Relaxed point defects in Ba3Te2O9 (P63/mmc)

Each is one defect in a periodic cell, named by the atoms that it adds and removes. Nearby atoms may have rearranged, and its site needn't be the most stable one. Unless it was free, the lattice is the bulk crystal's, which may come from another functional.

Ta in place of one Te atom (Ba18O54TaTe11, charge -1), loosely relaxed in r2SCAN:
84
Lattice="8.8189 5.0916 0 0 10.1832 0 0 0 14.3589" pbc="T T T"
Ba 2.918 1.684 0.913
Ba 0 6.812 0.913
Ba 5.901 6.774 0.916
O 0.004 1.703 1.276
O 7.343 4.24 1.276
O 1.504 4.258 1.303
O 4.377 4.26 1.305
O 2.939 6.748 1.303
O 1.476 9.328 1.277
O 4.442 9.357 1.303
O 7.317 9.351 1.305
O 5.885 11.842 1.303
Te 2.94 5.089 2.143
Ta 0.001 10.182 2.053
Te 5.881 10.183 2.143
Ba 0.001 3.33 3.59
O 2.944 3.64 3.582
O 1.682 5.811 3.581
O 4.194 5.819 3.58
Ba 2.885 8.516 3.59
O 5.874 8.732 3.58
O 4.627 10.911 3.581
O 7.138 10.903 3.582
Ba 5.935 13.607 3.59
O 7.531 5.834 3.683
O 0 8.694 3.684
O 1.289 10.926 3.685
Te 2.939 5.091 5.024
Te 0 10.182 5.006
Te 5.88 10.182 5.024
O 1.505 4.253 5.859
O 4.384 4.266 5.856
O 8.817 6.74 5.923
O 2.932 6.753 5.858
O 7.316 9.344 5.856
O 1.429 9.357 5.922
O 4.437 9.358 5.858
O 5.886 11.844 5.858
O 7.391 14.448 5.923
Ba 0.001 6.848 6.224
Ba 5.933 6.757 6.226
Ba 2.886 11.848 6.223
Ba 0.001 3.401 8.024
Ba 2.946 8.481 8.023
Ba 5.872 13.572 8.024
O 2.934 3.427 8.482
O 1.501 5.928 8.484
O 4.383 5.917 8.481
O 7.372 5.925 8.517
O 0 8.513 8.514
O 5.885 8.518 8.482
O 1.445 11.016 8.514
O 4.435 11.008 8.484
O 7.317 11.018 8.481
Te 2.94 5.09 9.314
Te 0 10.182 9.334
Te 5.879 10.181 9.314
O 0.001 1.449 10.785
O 1.683 4.367 10.762
O 4.195 4.362 10.763
O 2.945 6.541 10.763
Ba 0 6.789 10.762
Ba 5.881 6.786 10.762
O 1.256 9.457 10.784
O 4.625 9.453 10.763
O 7.138 9.459 10.762
O 5.878 11.632 10.762
Ba 2.938 11.878 10.761
O 7.563 14.548 10.785
Te 2.94 5.09 12.203
Te 0 10.182 12.223
Te 5.88 10.182 12.203
O 2.936 3.428 13.042
O 1.502 5.925 13.041
O 4.382 5.916 13.044
O 5.884 8.52 13.043
O 4.438 11.01 13.04
O 7.317 11.015 13.043
O 7.378 5.924 13.055
O 0.001 8.517 13.057
O 1.443 11.012 13.057
Ba -0.001 3.402 13.491
Ba 2.948 8.48 13.491
Ba 5.872 13.572 13.49

Ta in place of one Te atom (Ba18O54TaTe11, charge +1), loosely relaxed in r2SCAN:
84
Lattice="8.8189 5.0916 0 0 10.1832 0 0 0 14.3589" pbc="T T T"
Ba 0.044 6.657 0.815
Ba 3.115 11.976 0.798
Ba 5.853 6.887 0.859
O 1.583 4.234 1.28
O 4.475 4.342 1.318
O 2.946 6.778 1.302
O 8.674 6.863 1.272
O 4.538 9.321 1.284
O 7.388 9.434 1.345
O 1.721 9.67 1.25
O 5.874 11.871 1.315
O 7.666 14.1 1.615
Ta 0.242 0.171 2.085
Te 2.981 5.112 2.137
Te 5.909 10.215 2.161
O 8.432 13.535 2.807
O 2.944 3.661 3.579
O 1.686 5.834 3.562
O 4.198 5.84 3.607
Ba 2.98 8.491 3.562
Ba 8.807 8.554 3.61
O 5.881 8.739 3.595
O 4.614 10.907 3.577
Ba 5.822 3.396 3.655
O 7.604 5.772 3.716
O 1.275 10.781 3.748
O 7.124 10.917 3.653
Te 2.914 5.118 5.031
Te 5.847 10.181 5.053
Te 8.736 5.202 5.152
O 1.214 9.088 5.702
O 1.46 4.295 5.85
O 4.327 4.256 5.885
O 7.313 4.268 5.892
O 2.936 6.776 5.869
O 7.261 9.317 5.901
O 4.372 9.366 5.852
O 5.831 11.839 5.899
O 0.071 1.722 6.002
Ba 2.972 1.77 6.323
Ba 5.792 6.818 6.322
Ba 8.765 11.816 6.346
Ba 5.871 3.399 8.116
Ba 2.904 8.479 8.064
Ba 8.788 8.494 8.155
O 2.918 3.421 8.484
O 1.477 5.91 8.489
O 4.363 5.924 8.465
O 7.36 5.894 8.51
O 5.837 8.517 8.488
O 1.425 10.957 8.479
O 4.406 11.009 8.496
O 7.292 11.01 8.483
O 8.793 13.597 8.522
Te 2.933 5.09 9.306
Te 5.853 10.182 9.316
Te 8.802 15.26 9.354
O 4.215 4.378 10.736
O 2.937 6.543 10.739
O 7.136 9.461 10.739
Ba 2.932 1.693 10.757
O 1.699 4.355 10.765
O 8.784 6.539 10.778
Ba 0.007 6.781 10.769
Ba 5.872 6.795 10.762
O 1.252 9.464 10.801
O 4.622 9.45 10.779
O 5.867 11.637 10.757
O 7.559 14.526 10.826
Te 0.005 0.002 12.242
Te 2.964 5.104 12.187
Te 5.894 10.179 12.192
O 1.417 0.908 13.044
O 3.018 3.442 13.019
O 1.517 5.908 13.024
O 4.394 5.952 13.017
O 5.937 8.524 13.038
O 4.454 11.006 13.033
O 7.32 11.04 13.015
O 7.367 5.848 13.128
O 0.055 8.547 13.125
Ba 5.894 13.568 13.339
Ba 0.035 3.397 13.429
Ba 2.956 8.514 13.446

Ta in place of one Te atom (Ba18O54TaTe11, atomic moments summing to 0.9 μB), loosely relaxed in r2SCAN:
84
Lattice="8.8189 5.0916 0 0 10.1832 0 0 0 14.3589" pbc="T T T"
Ba 0 6.782 0.867
Ba 5.874 6.79 0.869
Ba 2.944 11.882 0.867
O 0.002 1.711 1.291
O 7.335 4.235 1.291
O 1.501 4.259 1.305
O 4.376 4.258 1.306
O 2.939 6.749 1.304
O 1.481 9.325 1.293
O 4.441 9.355 1.304
O 7.317 9.353 1.306
O 5.881 11.844 1.305
Ta 8.816 5.091 2.03
Te 2.939 5.089 2.143
Te 5.88 10.184 2.142
Ba 5.876 3.396 3.583
O 2.944 3.637 3.585
O 1.681 5.812 3.584
O 4.195 5.818 3.582
Ba 2.941 8.484 3.583
Ba 8.815 8.485 3.584
O 5.876 8.731 3.582
O 4.626 10.912 3.584
O 7.14 10.904 3.584
O 7.552 5.821 3.689
O 0.005 8.716 3.689
O 1.271 10.909 3.69
Te 2.939 5.09 5.025
Te 8.818 5.091 5.036
Te 5.879 10.183 5.025
O 0.001 1.658 5.907
O 1.502 4.253 5.861
O 4.384 4.267 5.859
O 2.931 6.753 5.86
O 7.314 9.343 5.859
O 1.437 9.352 5.905
O 4.435 9.358 5.861
O 5.886 11.846 5.861
O 7.383 14.441 5.907
Ba 0.002 6.798 6.275
Ba 5.89 6.782 6.275
Ba 2.931 11.872 6.274
Ba 0.001 3.405 8.066
Ba 2.951 8.479 8.067
Ba 5.869 13.57 8.066
O 2.938 3.428 8.483
O 1.502 5.925 8.485
O 4.382 5.919 8.483
O 7.378 5.922 8.499
O 0.001 8.516 8.499
O 5.883 8.519 8.483
O 1.443 11.013 8.498
O 4.438 11.01 8.484
O 7.318 11.014 8.483
Te 2.941 5.09 9.319
Te 0.001 10.181 9.329
Te 5.88 10.181 9.319
O 0.001 1.45 10.776
O 1.682 4.365 10.761
O 4.197 4.363 10.761
O 2.943 6.543 10.762
Ba 0.001 6.787 10.763
Ba 5.88 6.787 10.763
O 1.257 9.456 10.777
O 4.623 9.453 10.761
O 7.139 9.457 10.761
O 5.879 11.634 10.761
Ba 2.94 11.878 10.763
O 7.563 14.547 10.776
Te 2.94 5.091 12.2
Te 0 10.182 12.213
Te 5.879 10.182 12.2
O 2.937 3.43 13.04
O 1.503 5.924 13.039
O 4.38 5.918 13.041
O 5.882 8.521 13.04
O 4.439 11.011 13.039
O 7.317 11.014 13.04
O 7.382 5.921 13.056
O 0 8.522 13.057
O 1.438 11.01 13.057
Ba 0 3.405 13.461
Ba 2.95 8.479 13.461
Ba 5.869 13.57 13.461
